Relaxed crystal structures

DyMg7 (I4/mmm), relaxed in r2SCAN:
{"group": "I4/mmm", "cell": {"a": 4.586, "c": 18.166}, "sites": [["Dy", "2a", 0, 0, 0], ["Mg", "2b", 0, 0, 0.5], ["Mg", "4e", 0, 0, 0.2452], ["Mg", "8g", 0, 0.5, 0.1299]]}

Mg6GeAsN2 (Fm-3m), relaxed in r2SCAN:
{"group": "Fm-3m", "cell": {"a": 8.445}, "sites": [["Ge", "4a", 0, 0, 0], ["As", "4b", 0.5, 0.5, 0.5], ["N", "8c", 0.25, 0.25, 0.25], ["Mg", "24d", 0, 0.25, 0.25]]}

Mg12GaP3N4 (P4/mmm), relaxed in r2SCAN:
{"group": "P4/mmm", "cell": {"a": 4.16, "c": 16.895}, "sites": [["Ga", "1a", 0, 0, 0], ["P", "2g", 0, 0, 0.255], ["P", "1b", 0, 0, 0.5], ["N", "2h", 0.5, 0.5, 0.1298], ["N", "2h", 0.5, 0.5, 0.3771], ["Mg", "1c", 0.5, 0.5, 0], ["Mg", "2h", 0.5, 0.5, 0.254], ["Mg", "1d", 0.5, 0.5, 0.5], ["Mg", "4i", 0, 0.5, 0.1312], ["Mg", "4i", 0, 0.5, 0.3772]]}

Mg9GaO8 (P-3m1), relaxed in r2SCAN:
{"group": "P-3m1", "cell": {"a": 2.989, "c": 23.829}, "sites": [["Mg", "1a", 0, 0, 0], ["Ga", "1b", 0, 0, 0.5], ["O", "2d", "1/3", "2/3", 0.0508], ["Mg", "2d", "1/3", "2/3", 0.8983], ["O", "2c", 0, 0, 0.1525], ["Mg", "2d", "1/3", "2/3", 0.2034], ["O", "2d", "1/3", "2/3", 0.7458], ["Mg", "2c", 0, 0, 0.3051], ["O", "2d", "1/3", "2/3", 0.3557], ["Mg", "2d", "1/3", "2/3", 0.5925]]}

Mg13GeO12 (R-3m), relaxed in r2SCAN:
{"group": "R-3m", "cell": {"a": 2.994, "c": 99.788}, "sites": [["Ge", "3a", 0, 0, 0], ["Mg", "6c", 0, 0, 0.0453], ["O", "6c", 0, 0, 0.0817], ["Mg", "6c", 0, 0, 0.1181], ["O", "6c", 0, 0, 0.1545], ["Mg", "6c", 0, 0, 0.1909], ["O", "6c", 0, 0, 0.2273], ["Mg", "6c", 0, 0, 0.2637], ["O", "6c", 0, 0, 0.3002], ["Mg", "6c", 0, 0, 0.3543], ["O", "6c", 0, 0, 0.3908], ["Mg", "6c", 0, 0, 0.4272], ["O", "6c", 0, 0, 0.4636], ["Mg", "3b", 0, 0, 0.5]]}

Mg13GeO12 (R-3m), relaxed in PBEsol:
{"group": "R-3m", "cell": {"a": 2.998, "c": 100.369}, "sites": [["Ge", "3a", 0, 0, 0], ["Mg", "6c", 0, 0, 0.0457], ["O", "6c", 0, 0, 0.082], ["Mg", "6c", 0, 0, 0.1183], ["O", "6c", 0, 0, 0.1546], ["Mg", "6c", 0, 0, 0.1909], ["O", "6c", 0, 0, 0.2272], ["Mg", "6c", 0, 0, 0.2634], ["O", "6c", 0, 0, 0.2998], ["Mg", "6c", 0, 0, 0.3547], ["O", "6c", 0, 0, 0.3911], ["Mg", "6c", 0, 0, 0.4274], ["O", "6c", 0, 0, 0.4637], ["Mg", "3b", 0, 0, 0.5]]}

Mg14GeO13 (R-3m), relaxed in r2SCAN:
{"group": "R-3m", "cell": {"a": 2.993, "c": 107.071}, "sites": [["Ge", "3a", 0, 0, 0], ["Mg", "6c", 0, 0, 0.0422], ["O", "6c", 0, 0, 0.0762], ["Mg", "6c", 0, 0, 0.1101], ["O", "6c", 0, 0, 0.144], ["Mg", "6c", 0, 0, 0.178], ["O", "6c", 0, 0, 0.2119], ["Mg", "6c", 0, 0, 0.2458], ["O", "6c", 0, 0, 0.2798], ["Mg", "6c", 0, 0, 0.3138], ["O", "6c", 0, 0, 0.3643], ["Mg", "6c", 0, 0, 0.3982], ["O", "6c", 0, 0, 0.4321], ["Mg", "6c", 0, 0, 0.4661], ["O", "3b", 0, 0, 0.5]]}

Mg13GeO12 (P63/mmc), relaxed in r2SCAN:
{"group": "P6_3/mmc", "cell": {"a": 2.995, "c": 66.454}, "sites": [["Mg", "2a", 0, 0, 0], ["Ge", "2c", "1/3", "2/3", 0.25], ["O", "4f", "1/3", "2/3", 0.0182], ["Mg", "4f", "1/3", "2/3", 0.9636], ["O", "4e", 0, 0, 0.0547], ["Mg", "4f", "1/3", "2/3", 0.0729], ["O", "4f", "1/3", "2/3", 0.9089], ["Mg", "4e", 0, 0, 0.1093], ["O", "4f", "1/3", "2/3", 0.1275], ["Mg", "4f", "1/3", "2/3", 0.8542], ["O", "4e", 0, 0, 0.164], ["Mg", "4f", "1/3", "2/3", 0.1822], ["O", "4f", "1/3", "2/3", 0.7996], ["Mg", "4e", 0, 0, 0.2188]]}

Mg13GeO12 (R-3m), relaxed in r2SCAN:
{"group": "R-3m", "cell": {"a": 2.99, "c": 200.487}, "sites": [["Mg", "3a", 0, 0, 0], ["O", "6c", 0, 0, 0.0277], ["Mg", "6c", 0, 0, 0.0458], ["O", "6c", 0, 0, 0.0639], ["Mg", "6c", 0, 0, 0.0821], ["O", "6c", 0, 0, 0.1002], ["Mg", "6c", 0, 0, 0.1183], ["O", "6c", 0, 0, 0.1365], ["Mg", "6c", 0, 0, 0.1546], ["O", "6c", 0, 0, 0.1727], ["Mg", "6c", 0, 0, 0.1908], ["O", "6c", 0, 0, 0.209], ["Mg", "6c", 0, 0, 0.2271], ["O", "6c", 0, 0, 0.2452], ["Mg", "6c", 0, 0, 0.2633], ["O", "6c", 0, 0, 0.2815], ["Mg", "6c", 0, 0, 0.2996], ["Ge", "6c", 0, 0, 0.3225], ["Mg", "6c", 0, 0, 0.3549], ["O", "6c", 0, 0, 0.3731], ["Mg", "6c", 0, 0, 0.3912], ["O", "6c", 0, 0, 0.4094], ["Mg", "6c", 0, 0, 0.4275], ["O", "6c", 0, 0, 0.4456], ["Mg", "6c", 0, 0, 0.4637], ["O", "6c", 0, 0, 0.4819], ["Mg", "3b", 0, 0, 0.5]]}

Mg13GeO12 (P4/nmm), relaxed in r2SCAN:
{"group": "P4/nmm", "origin": 2, "cell": {"a": 2.975, "c": 59.522}, "sites": [["Ge", "2c", 0.25, 0.25, 0.0216], ["Mg", "2c", 0.25, 0.25, 0.9454], ["Mg", "2c", 0.25, 0.25, 0.0939], ["O", "2c", 0.25, 0.25, 0.9063], ["O", "2c", 0.25, 0.25, 0.1293], ["Mg", "2c", 0.25, 0.25, 0.8707], ["Mg", "2c", 0.25, 0.25, 0.1646], ["O", "2c", 0.25, 0.25, 0.8354], ["O", "2c", 0.25, 0.25, 0.1999], ["Mg", "2c", 0.25, 0.25, 0.8001], ["Mg", "2c", 0.25, 0.25, 0.2352], ["O", "2c", 0.25, 0.25, 0.7648], ["O", "2c", 0.25, 0.25, 0.2705], ["Mg", "2c", 0.25, 0.25, 0.7295], ["Mg", "2c", 0.25, 0.25, 0.3058], ["O", "2c", 0.25, 0.25, 0.6942], ["O", "2c", 0.25, 0.25, 0.3411], ["Mg", "2c", 0.25, 0.25, 0.6589], ["Mg", "2c", 0.25, 0.25, 0.3764], ["O", "2c", 0.25, 0.25, 0.6236], ["O", "2c", 0.25, 0.25, 0.4117], ["Mg", "2c", 0.25, 0.25, 0.5883], ["Mg", "2c", 0.25, 0.25, 0.447], ["O", "2c", 0.25, 0.25, 0.553], ["O", "2c", 0.25, 0.25, 0.4823], ["Mg", "2c", 0.25, 0.25, 0.5177]]}

Mg13GaO12 (P4/nmm), no spin, relaxed in r2SCAN:
{"group": "P4/nmm", "origin": 2, "cell": {"a": 2.971, "c": 59.574}, "sites": [["Ga", "2c", 0.25, 0.25, 0.0187], ["Mg", "2c", 0.25, 0.25, 0.9459], ["Mg", "2c", 0.25, 0.25, 0.0939], ["O", "2c", 0.25, 0.25, 0.9062], ["O", "2c", 0.25, 0.25, 0.1293], ["Mg", "2c", 0.25, 0.25, 0.8707], ["Mg", "2c", 0.25, 0.25, 0.1646], ["O", "2c", 0.25, 0.25, 0.8354], ["O", "2c", 0.25, 0.25, 0.1999], ["Mg", "2c", 0.25, 0.25, 0.8001], ["Mg", "2c", 0.25, 0.25, 0.2352], ["O", "2c", 0.25, 0.25, 0.7648], ["O", "2c", 0.25, 0.25, 0.2705], ["Mg", "2c", 0.25, 0.25, 0.7295], ["Mg", "2c", 0.25, 0.25, 0.3058], ["O", "2c", 0.25, 0.25, 0.6942], ["O", "2c", 0.25, 0.25, 0.3411], ["Mg", "2c", 0.25, 0.25, 0.6589], ["Mg", "2c", 0.25, 0.25, 0.3764], ["O", "2c", 0.25, 0.25, 0.6236], ["O", "2c", 0.25, 0.25, 0.4117], ["Mg", "2c", 0.25, 0.25, 0.5883], ["Mg", "2c", 0.25, 0.25, 0.447], ["O", "2c", 0.25, 0.25, 0.553], ["O", "2c", 0.25, 0.25, 0.4823], ["Mg", "2c", 0.25, 0.25, 0.5177]]}
